Relaxed structures from a DFT study of a vacancy of Zr in free-standing monolayer 1T-ZrS2

They can include metastable forms and reference structures, such as a clean host or a free molecule. Learned potentials proposed many of the starting structures, and made any amorphous part.

A slab (S72Zr35, charge -1, net moment 1 μB), relaxed in HSE06:
107
Lattice="22.0655 0 0 -11.0328 19.1093 0 0 0 19" pbc="T T F"
S 1.992 1.193 7.524
S 5.609 1.071 7.795
S 3.725 4.333 7.822
S -0.154 4.318 7.876
S 7.384 4.266 7.949
S -7.381 16.802 7.888
S 9.22 1.053 8.011
S -1.888 7.459 8.009
S 1.824 7.479 7.965
S 5.531 7.48 8.001
S -3.693 10.611 8.032
S 0.004 10.645 8.023
S -5.529 13.744 8.019
S -1.817 13.806 8.025
S -3.644 16.968 7.97
S 12.913 1.056 8.121
S 14.713 4.238 8.125
S 11.053 4.253 8.059
S 18.305 4.261 8.08
S 12.865 7.44 8.099
S 16.516 7.438 8.068
S 9.206 7.457 8.058
S 11.025 10.642 8.144
S 14.685 10.601 8.075
S 3.7 10.671 8.063
S 7.377 10.677 8.118
S 12.814 13.735 8.085
S 1.881 13.834 8.1
S 0.049 16.987 8.071
S 5.562 13.882 8.196
S 3.763 16.992 8.198
S 16.652 1.013 8.285
S 9.221 13.972 8.333
S 20.211 1.016 8.366
S 7.514 17.02 8.444
S 11.211 17.403 8.725
Zr 3.577 0.048 8.928
Zr 1.772 3.098 9.028
Zr 5.462 3.172 9.273
Zr 9.166 3.173 9.424
Zr 3.635 6.339 9.374
Zr -0.003 6.359 9.391
Zr 7.326 6.363 9.421
Zr 1.843 9.558 9.446
Zr -3.662 12.75 9.443
Zr -5.505 15.954 9.375
Zr -3.722 19.105 9.401
Zr 11.036 0.008 9.496
Zr -1.842 3.188 9.495
Zr 12.867 3.182 9.534
Zr -3.67 6.357 9.492
Zr 11.016 6.357 9.505
Zr 14.705 6.365 9.533
Zr -5.499 9.526 9.495
Zr 9.181 9.549 9.532
Zr -1.832 9.558 9.451
Zr 5.508 9.557 9.487
Zr -7.314 12.669 9.504
Zr 0.02 12.748 9.479
Zr -9.095 15.753 9.519
Zr -1.828 15.932 9.46
Zr 14.76 0.021 9.611
Zr 16.56 3.181 9.593
Zr 12.856 9.546 9.556
Zr 11.002 12.742 9.637
Zr 3.702 12.758 9.558
Zr 7.38 12.775 9.595
Zr 1.859 15.947 9.563
Zr 5.555 15.966 9.717
Zr 18.5 0.013 9.964
Zr 9.203 16.032 10.073
S -9.651 18.112 10.283
S 3.571 2.009 10.551
S 0.049 2.13 10.638
S 1.83 5.2 10.702
S -5.674 18.116 10.672
S 7.266 2.129 10.793
S 5.469 5.239 10.788
S 10.976 2.133 10.919
S 9.144 5.288 10.883
S -1.809 5.39 10.906
S 7.327 8.45 10.916
S -3.664 8.524 10.918
S 0.008 8.487 10.858
S 3.661 8.456 10.862
S -5.486 11.687 10.925
S -1.838 11.685 10.89
S 1.825 11.663 10.923
S -7.259 14.871 10.936
S -3.688 14.88 10.857
S -0.025 14.864 10.929
S -1.898 18.061 10.873
S 14.675 2.161 11.018
S 12.845 5.317 10.96
S 16.551 5.365 10.975
S 11.016 8.472 10.966
S 14.726 8.5 10.959
S 5.507 11.649 10.976
S 9.187 11.635 11.03
S 12.928 11.655 10.989
S 3.645 14.846 11.036
S 1.79 18.059 10.983
S 18.401 2.295 11.112
S 11.199 14.79 11.133
S 7.296 14.785 11.201
S 5.416 18.051 11.166
S 8.999 17.978 11.476

A slab (S72Zr35, charge -2), relaxed in HSE06:
107
Lattice="22.0655 0 0 -11.0328 19.1093 0 0 0 19" pbc="T T F"
S 1.995 1.244 7.672
S 5.612 1.068 7.864
S 3.711 4.306 7.907
S -7.353 16.828 7.914
S 9.207 1.041 8.047
S -0.075 4.29 7.963
S 7.384 4.252 7.974
S -1.859 7.449 8.041
S 9.208 7.442 8.033
S 1.814 7.472 7.995
S 5.542 7.476 7.994
S -5.513 13.752 8.039
S -3.642 16.972 8.021
S 12.882 1.044 8.122
S 20.035 1.081 8.126
S 11.045 4.238 8.053
S 14.702 4.234 8.091
S 18.336 4.263 8.071
S 12.872 7.432 8.068
S 16.531 7.435 8.06
S -3.677 10.607 8.053
S 0 10.639 8.054
S 11.036 10.628 8.095
S 14.702 10.6 8.06
S 3.685 10.66 8.058
S 7.373 10.662 8.074
S 12.836 13.734 8.05
S -1.818 13.805 8.06
S 1.861 13.825 8.108
S 0.029 16.98 8.097
S 16.535 1.028 8.186
S 5.536 13.861 8.151
S 9.224 13.944 8.25
S 3.726 16.984 8.179
S 7.485 16.943 8.314
S 11.232 17.417 8.693
Zr 3.559 0.064 9.006
Zr 1.743 3.095 9.321
Zr 5.454 3.179 9.326
Zr 9.166 3.167 9.447
Zr 3.644 6.333 9.372
Zr 7.332 6.361 9.424
Zr -5.506 15.956 9.422
Zr 11.036 0.007 9.523
Zr -1.773 3.069 9.499
Zr 12.877 3.171 9.521
Zr 16.586 3.17 9.533
Zr -3.643 6.31 9.496
Zr -0.007 6.33 9.462
Zr 11.025 6.349 9.479
Zr 14.718 6.352 9.504
Zr -5.487 9.503 9.495
Zr -1.828 9.539 9.488
Zr 1.847 9.543 9.471
Zr 9.185 9.549 9.486
Zr 12.861 9.54 9.522
Zr 5.508 9.555 9.471
Zr -7.31 12.66 9.496
Zr -3.661 12.741 9.471
Zr 0.021 12.736 9.512
Zr 3.706 12.754 9.547
Zr 7.382 12.781 9.528
Zr -9.098 15.754 9.492
Zr -1.831 15.929 9.507
Zr -3.728 19.106 9.468
Zr 14.759 0.01 9.623
Zr 10.999 12.746 9.574
Zr 1.857 15.94 9.571
Zr 18.513 0.038 9.678
Zr 5.551 15.975 9.672
Zr 9.198 16.059 9.992
S -9.667 18.088 10.301
S 3.65 1.989 10.684
S -5.655 18.091 10.747
S 7.294 2.136 10.845
S 1.874 5.305 10.81
S 5.494 5.267 10.817
S 10.992 2.138 10.935
S 0.077 2.3 10.873
S 9.163 5.301 10.885
S 12.851 5.319 10.938
S -1.829 5.362 10.923
S -3.673 8.511 10.932
S 0.014 8.495 10.902
S 3.686 8.475 10.872
S 7.345 8.465 10.897
S 11.019 8.476 10.932
S 14.718 8.487 10.939
S -5.499 11.676 10.932
S -1.84 11.678 10.923
S 1.838 11.662 10.939
S 5.526 11.655 10.947
S -7.284 14.86 10.941
S -3.69 14.865 10.898
S -1.888 18.054 10.921
S 14.686 2.165 10.999
S 18.386 2.211 11.034
S 16.543 5.334 10.952
S 9.188 11.639 10.974
S 12.913 11.65 10.954
S 3.657 14.84 11.021
S -0.017 14.855 10.96
S 1.786 18.047 10.999
S 7.301 14.782 11.133
S 11.17 14.781 11.078
S 5.446 18.048 11.09
S 8.955 18.003 11.328

A slab (S72Zr35, charge +2), relaxed in rev-vdW-DF2:
107
Lattice="21.9866 0 0 -10.9933 19.041 0 0 0 19" pbc="T T F"
S 1.987 1.015 7.646
S -0.122 4.349 7.733
S 3.775 4.285 7.804
S 18.145 4.279 7.941
S -1.9 7.473 7.899
S 1.879 7.465 7.889
S 5.59 1.032 7.972
S 5.543 7.418 8.031
S 16.401 7.433 8.028
S -3.719 10.617 8
S 0.02 10.641 7.952
S 3.729 10.623 8.036
S -1.829 13.796 8.034
S 9.18 1.039 8.147
S 7.367 4.216 8.065
S 14.588 10.569 8.119
S -5.56 13.744 8.091
S 1.891 13.807 8.072
S -3.679 16.936 8.09
S 0.042 16.951 8.123
S 12.901 1.043 8.195
S 16.63 1.011 8.214
S 11 4.211 8.164
S 14.632 4.21 8.153
S 9.181 7.398 8.154
S 12.789 7.397 8.163
S 7.386 10.578 8.153
S 5.598 13.793 8.175
S -7.554 16.72 8.194
S 3.764 16.969 8.183
S 10.984 10.589 8.258
S 12.744 13.774 8.333
S 9.233 13.819 8.398
S 7.613 16.907 8.422
S 20.62 1.077 8.565
Zr 1.824 3.109 8.897
Zr 3.613 0.054 9.163
Zr -1.943 3.468 9.287
Zr 0.03 6.406 9.257
Zr 5.462 3.165 9.411
Zr 3.622 6.311 9.394
Zr -3.706 6.47 9.396
Zr 1.839 9.547 9.396
Zr -1.817 9.565 9.363
Zr 7.301 6.313 9.53
Zr -5.497 9.536 9.501
Zr 5.472 9.463 9.527
Zr -3.655 12.713 9.469
Zr 0.012 12.714 9.456
Zr 3.678 12.696 9.53
Zr -5.477 15.894 9.502
Zr -1.818 15.873 9.526
Zr 10.984 0.009 9.601
Zr 9.145 3.15 9.587
Zr 12.821 3.171 9.632
Zr 16.484 3.225 9.624
Zr 10.969 6.302 9.629
Zr 14.629 6.344 9.577
Zr 7.315 12.572 9.639
Zr 14.686 12.61 9.571
Zr 1.849 15.873 9.574
Zr 5.508 15.885 9.605
Zr -3.701 19.035 9.614
Zr 14.67 0.02 9.692
Zr 18.344 0.09 9.725
Zr 9.157 9.447 9.668
Zr 12.813 9.463 9.66
Zr 11.002 12.577 9.841
S 11.166 17.852 9.891
Zr -9.035 15.649 9.983
Zr 9.05 15.633 10.093
S -0.223 1.841 10.208
S 1.758 5.137 10.635
S 3.44 2.12 10.651
S -1.789 5.385 10.815
S -0.002 8.454 10.793
S 5.399 5.24 10.893
S 3.605 8.415 10.884
S -3.617 8.493 10.892
S -1.815 11.63 10.885
S 1.824 11.619 10.911
S -5.63 18.027 10.892
S 7.221 2.136 10.975
S 18.413 2.269 10.993
S 9.108 5.265 11.036
S 16.557 5.362 10.973
S 7.261 8.403 11.026
S 14.719 8.453 11.026
S -5.443 11.625 10.985
S 5.456 11.595 11.027
S -3.674 14.808 10.954
S 0.009 14.792 10.971
S 3.7 14.807 11.024
S -1.84 17.964 11.017
S 10.974 2.106 11.06
S 14.697 2.142 11.085
S 12.841 5.287 11.069
S 10.99 8.412 11.107
S 12.918 11.559 11.143
S -9.11 17.99 11.106
S 1.868 17.969 11.064
S 5.617 18.015 11.134
S 9.1 11.541 11.168
S -7.177 14.721 11.191
S 9.521 17.914 11.236
S 7.212 14.706 11.289
S 11.048 14.658 11.354

A slab (S72Zr35, charge +1, net moment 1 μB), relaxed in rev-vdW-DF2:
107
Lattice="21.9866 0 0 -10.9933 19.041 0 0 0 19" pbc="T T F"
S 1.998 1.154 7.318
S 5.629 1.09 7.706
S 3.757 4.332 7.707
S -0.233 4.277 7.813
S -7.407 16.702 7.813
S 7.374 4.259 7.942
S 1.847 7.453 7.885
S 0.018 10.604 7.945
S -1.802 13.756 7.944
S -3.617 16.916 7.884
S 9.207 1.065 7.992
S -1.923 7.419 7.95
S 5.524 7.444 7.993
S -3.707 10.555 7.975
S 3.713 10.634 8.028
S -5.531 13.668 7.95
S 0.071 16.941 8.026
S 12.899 1.065 8.14
S 11.027 4.242 8.096
S 18.205 4.214 8.092
S 9.185 7.431 8.096
S 16.428 7.388 8.073
S 14.611 10.536 8.073
S 7.37 10.64 8.141
S 12.751 13.661 8.092
S 1.901 13.792 8.052
S 14.683 4.211 8.197
S 12.82 7.403 8.155
S 10.987 10.612 8.197
S 5.576 13.858 8.204
S 3.796 16.943 8.203
S 16.693 0.99 8.42
S 9.202 13.964 8.42
S 7.551 17.055 8.573
Zr 3.602 0.04 8.766
S 20.587 0.939 8.767
Zr 1.834 3.1 8.765
S 11.105 17.36 8.766
Zr 5.461 3.154 9.233
Zr 0.034 6.376 9.27
Zr -5.456 15.885 9.269
Zr 3.635 6.322 9.367
Zr -1.809 9.545 9.373
Zr 1.847 9.541 9.401
Zr -3.633 12.705 9.373
Zr 0.03 12.713 9.42
Zr -1.808 15.872 9.399
Zr -3.701 19.03 9.366
Zr 10.993 0.001 9.497
Zr 9.134 3.154 9.454
Zr -1.96 3.396 9.502
Zr 7.297 6.335 9.454
Zr -3.717 6.439 9.499
Zr -5.497 9.522 9.5
Zr 5.496 9.521 9.5
Zr -7.277 12.604 9.5
Zr 3.695 12.708 9.544
Zr -9.034 15.647 9.501
Zr 1.858 15.889 9.542
Zr 14.694 0.013 9.631
Zr 12.8 3.17 9.598
Zr 10.962 6.33 9.578
Zr 14.625 6.339 9.627
Zr 9.144 9.502 9.598
Zr 12.801 9.499 9.627
Zr 7.357 12.72 9.632
Zr 16.448 3.159 9.731
Zr 10.958 12.667 9.731
Zr 5.531 15.889 9.766
S -0.113 1.682 10.232
Zr 9.158 15.943 10.234
S -9.595 18.105 10.231
Zr 7.391 19.003 10.234
S 3.442 1.989 10.426
S 1.79 5.08 10.58
S -5.7 18.054 10.579
S 7.197 2.1 10.794
S 5.416 5.185 10.795
S 0.005 8.432 10.802
S -1.828 11.64 10.844
S -3.69 14.832 10.802
S 9.091 5.25 10.946
S -1.76 5.384 10.909
S 3.622 8.403 10.858
S -3.619 8.508 10.927
S 1.806 11.613 10.902
S -5.436 11.655 10.927
S -7.212 14.828 10.909
S -0.035 14.802 10.901
S -1.906 17.978 10.856
S 10.921 2.101 10.97
S 16.523 5.375 11.05
S 7.279 8.409 10.971
S 14.699 8.488 11.025
S 5.467 11.6 11.006
S 1.784 17.978 11.004
S 14.608 2.126 11.114
S 12.793 5.286 11.054
S 10.974 8.438 11.054
S 9.144 11.59 11.115
S 12.915 11.624 11.05
S 3.618 14.785 11.055
S 18.399 2.34 11.189
S 11.225 14.766 11.188
S 7.235 14.711 11.293
S 5.363 17.953 11.292
S 8.995 17.889 11.682

A slab (S72Zr35), relaxed in rev-vdW-DF2:
107
Lattice="21.9866 0 0 -10.9933 19.041 0 0 0 19" pbc="T T F"
S 1.967 1.133 7.382
S 5.596 1.061 7.747
S 3.719 4.313 7.746
S -0.221 4.326 7.812
S -7.355 16.683 7.814
S 7.342 4.237 7.944
S 1.836 7.454 7.921
S -3.619 16.901 7.922
S 9.193 1.045 7.995
S -1.909 7.435 7.973
S 5.504 7.435 7.995
S -3.69 10.562 7.996
S 0.021 10.609 7.978
S 3.706 10.634 8.04
S -5.507 13.666 7.974
S -1.794 13.751 7.979
S 0.071 16.93 8.041
S 12.891 1.053 8.118
S 11.008 4.227 8.066
S 18.194 4.239 8.058
S 9.166 7.416 8.066
S 12.813 7.396 8.111
S 16.438 7.397 8.056
S 14.626 10.534 8.057
S 7.36 10.634 8.119
S 12.77 13.635 8.06
S 1.901 13.789 8.069
S 14.662 4.215 8.15
S 10.983 10.588 8.151
S 5.576 13.854 8.189
S 3.795 16.94 8.189
S 16.689 0.995 8.362
S 9.209 13.952 8.363
S 7.562 17.057 8.526
S 20.543 1.024 8.729
S 11.159 17.271 8.727
Zr 1.779 3.081 8.829
Zr -7.434 19.037 8.83
Zr 5.427 3.131 9.261
Zr 0.018 6.366 9.328
Zr -5.469 15.871 9.33
Zr 9.12 3.144 9.44
Zr 3.619 6.31 9.385
Zr 7.285 6.323 9.44
Zr -1.806 9.544 9.411
Zr 1.849 9.536 9.43
Zr -3.629 12.701 9.412
Zr -1.808 15.871 9.431
Zr -3.717 19.017 9.387
Zr -1.959 3.393 9.496
Zr 10.954 6.322 9.535
Zr -3.714 6.431 9.496
Zr -5.496 9.518 9.498
Zr 5.497 9.519 9.497
Zr -7.279 12.606 9.497
Zr 0.04 12.715 9.458
Zr -9.032 15.645 9.5
Zr 0.001 19.039 9.497
Zr 14.712 0.02 9.609
Zr 12.803 3.166 9.564
Zr 14.623 6.335 9.582
Zr 9.145 9.501 9.565
Zr 12.8 9.493 9.583
Zr 3.709 12.714 9.555
Zr 7.375 12.727 9.61
Zr 1.874 15.893 9.555
Zr 16.464 3.166 9.667
Zr 10.976 12.672 9.668
Zr 5.568 15.907 9.734
Zr 18.428 0 10.169
Zr 9.216 15.956 10.17
S -0.167 1.764 10.271
S -9.551 18.012 10.269
S 3.433 1.98 10.472
S 1.785 5.086 10.633
S -5.694 18.041 10.635
S 7.2 2.098 10.806
S 5.418 5.184 10.806
S 0.011 8.45 10.843
S -3.667 14.822 10.845
S 9.094 5.248 10.925
S -1.776 5.403 10.936
S 3.634 8.403 10.876
S -3.632 8.503 10.937
S -5.444 11.64 10.938
S -1.819 11.641 10.883
S 1.828 11.621 10.928
S -7.199 14.797 10.938
S -0.013 14.81 10.928
S -1.896 17.984 10.877
S 10.923 2.107 10.954
S 12.788 5.286 11.015
S 16.501 5.371 11.021
S 7.288 8.403 10.954
S 10.973 8.428 11.016
S 14.683 8.475 10.998
S 5.489 11.602 11
S 12.904 11.601 11.022
S 1.801 17.991 11
S 14.612 2.136 11.073
S 9.158 11.583 11.074
S 3.651 14.8 11.051
S 18.349 2.354 11.183
S 7.274 14.724 11.25
S 11.215 14.71 11.185
S 5.397 17.976 11.249
S 9.024 17.903 11.618

A slab (S72Zr35, charge -1, net moment 1 μB), relaxed in rev-vdW-DF2:
107
Lattice="21.9866 0 0 -10.9933 19.041 0 0 0 19" pbc="T T F"
S 1.977 1.191 7.523
S 5.603 1.07 7.784
S 3.721 4.318 7.821
S -0.141 4.285 7.88
S 7.368 4.251 7.938
S -7.359 16.748 7.878
S 9.19 1.043 8
S 11.022 4.233 8.04
S -1.871 7.423 8.013
S 1.816 7.443 7.97
S 9.177 7.429 8.04
S 5.514 7.451 7.996
S -3.672 10.568 8.034
S 0.002 10.598 8.031
S -5.507 13.695 8.013
S -1.811 13.75 8.027
S -3.629 16.907 7.965
S 12.867 1.045 8.102
S 14.67 4.214 8.1
S 18.261 4.23 8.068
S 12.826 7.412 8.075
S 16.469 7.408 8.054
S 3.682 10.623 8.062
S 7.348 10.633 8.103
S 10.989 10.608 8.123
S 14.637 10.569 8.06
S 12.766 13.704 8.07
S 1.869 13.773 8.099
S 0.046 16.918 8.063
S 16.581 1.002 8.247
S 5.53 13.82 8.182
S 3.743 16.919 8.183
S 20.048 0.99 8.262
S 9.185 13.925 8.311
S 7.475 16.928 8.415
S 11.133 17.397 8.717
Zr 3.582 0.054 8.935
Zr 1.777 3.086 9.061
Zr 5.453 3.162 9.285
Zr 9.14 3.158 9.428
Zr -0.003 6.323 9.42
Zr 3.626 6.31 9.393
Zr 7.306 6.34 9.431
Zr -5.485 15.896 9.384
Zr -3.7 19.034 9.422
Zr 11.002 0.005 9.502
Zr -1.795 3.108 9.5
Zr 12.829 3.166 9.537
Zr -3.64 6.304 9.502
Zr 10.983 6.329 9.503
Zr 14.66 6.337 9.525
Zr -5.472 9.478 9.506
Zr -1.826 9.514 9.482
Zr 1.836 9.514 9.468
Zr 5.487 9.516 9.503
Zr 9.154 9.512 9.535
Zr -7.286 12.621 9.513
Zr -3.648 12.699 9.464
Zr 0.021 12.694 9.504
Zr -9.072 15.713 9.516
Zr -1.821 15.87 9.475
Zr 14.708 0.014 9.61
Zr 16.512 3.164 9.584
Zr 12.814 9.509 9.551
Zr 3.688 12.704 9.578
Zr 7.352 12.721 9.588
Zr 10.963 12.696 9.637
Zr 1.849 15.883 9.575
Zr 5.528 15.9 9.721
Zr 18.424 0.004 9.936
Zr 9.156 15.965 10.077
S -9.64 18.103 10.297
S 3.586 1.993 10.592
S 0.111 2.17 10.732
S -5.656 18.053 10.704
S 7.253 2.122 10.825
S 1.835 5.18 10.755
S 5.462 5.218 10.822
S 10.946 2.123 10.943
S -1.801 5.339 10.935
S 9.124 5.268 10.907
S 0.009 8.443 10.904
S 3.654 8.42 10.902
S 7.311 8.418 10.944
S -1.836 11.638 10.934
S -3.683 14.828 10.893
S -1.888 17.995 10.906
S 14.632 2.148 11.034
S 12.807 5.296 10.975
S 16.494 5.33 10.993
S 10.983 8.441 10.983
S -3.655 8.481 10.953
S 14.672 8.462 10.977
S -5.475 11.646 10.957
S 1.817 11.611 10.966
S 5.493 11.603 11.006
S 9.156 11.594 11.048
S 12.879 11.613 11.007
S -7.253 14.835 10.955
S -0.028 14.808 10.967
S 1.784 17.992 11.009
S 18.346 2.263 11.121
S 11.158 14.747 11.145
S 3.627 14.785 11.068
S 7.263 14.725 11.225
S 5.394 17.979 11.182
S 8.977 17.931 11.477

A slab (S72Zr35, charge -2), relaxed in rev-vdW-DF2:
107
Lattice="21.9866 0 0 -10.9933 19.041 0 0 0 19" pbc="T T F"
S 1.961 1.235 7.655
S 5.595 1.065 7.842
S 3.692 4.29 7.883
S -7.327 16.763 7.895
S 9.176 1.035 8.032
S 7.358 4.238 7.953
S 11.008 4.225 8.033
S -0.081 4.284 7.952
S -1.853 7.426 8.036
S 1.801 7.448 7.987
S 9.173 7.419 8.014
S 16.473 7.415 8.046
S 5.517 7.452 7.979
S -3.663 10.572 8.047
S 14.648 10.569 8.047
S -5.493 13.705 8.03
S 12.786 13.696 8.036
S -3.629 16.912 8.01
S 12.84 1.038 8.108
S 19.98 1.068 8.117
S 14.649 4.222 8.071
S 18.273 4.251 8.052
S 12.826 7.409 8.051
S -0.002 10.604 8.051
S 3.667 10.624 8.052
S 7.343 10.628 8.059
S 10.995 10.594 8.077
S -1.812 13.758 8.056
S 1.852 13.777 8.105
S 5.51 13.814 8.143
S 0.03 16.919 8.089
S 16.479 1.023 8.168
S 9.189 13.905 8.235
S 3.714 16.925 8.172
S 7.461 16.88 8.306
S 11.167 17.373 8.688
Zr 3.549 0.058 8.996
Zr 1.738 3.087 9.314
Zr 5.436 3.167 9.321
Zr 9.132 3.156 9.443
Zr 3.628 6.307 9.373
Zr 7.305 6.341 9.424
Zr -5.49 15.901 9.43
Zr 10.999 0.01 9.53
Zr -1.769 3.064 9.501
Zr 12.83 3.161 9.521
Zr 16.523 3.162 9.529
Zr -3.631 6.288 9.503
Zr -0.007 6.313 9.478
Zr 10.984 6.327 9.479
Zr 14.663 6.333 9.505
Zr -5.468 9.47 9.504
Zr -1.824 9.509 9.504
Zr 1.841 9.51 9.486
Zr 5.485 9.52 9.477
Zr 9.152 9.518 9.489
Zr 12.812 9.509 9.523
Zr -7.284 12.616 9.503
Zr -3.648 12.7 9.483
Zr 0.021 12.692 9.529
Zr 7.356 12.733 9.53
Zr -9.068 15.706 9.499
Zr -1.826 15.874 9.519
Zr -3.713 19.037 9.475
Zr 14.71 0.011 9.633
Zr 3.693 12.71 9.564
Zr 10.961 12.704 9.574
Zr 1.848 15.885 9.584
Zr 18.445 0.038 9.687
Zr 5.532 15.916 9.683
Zr 9.167 15.995 10.004
S -9.634 18.056 10.314
S 3.636 1.977 10.696
S 5.471 5.244 10.834
S 1.867 5.278 10.837
S -5.645 18.036 10.769
S 7.266 2.135 10.863
S 0.077 2.269 10.883
S 9.129 5.284 10.903
S 3.674 8.439 10.899
S 7.319 8.433 10.918
S 0.013 8.464 10.937
S -3.681 14.816 10.929
S -1.884 17.996 10.947
S 10.951 2.137 10.956
S 14.636 2.164 11.02
S -1.825 5.339 10.954
S 12.803 5.303 10.957
S 16.482 5.316 10.972
S 10.977 8.448 10.952
S -3.665 8.481 10.962
S 14.662 8.458 10.961
S -5.485 11.641 10.961
S -1.837 11.638 10.958
S 1.83 11.62 10.975
S 5.509 11.612 10.975
S 9.155 11.6 10.995
S 12.863 11.61 10.976
S -7.263 14.818 10.966
S -0.019 14.806 10.993
S 1.781 17.989 11.028
S 18.318 2.21 11.052
S 11.133 14.729 11.106
S 3.644 14.789 11.054
S 5.432 17.988 11.121
S 7.274 14.728 11.162
S 8.944 17.96 11.345
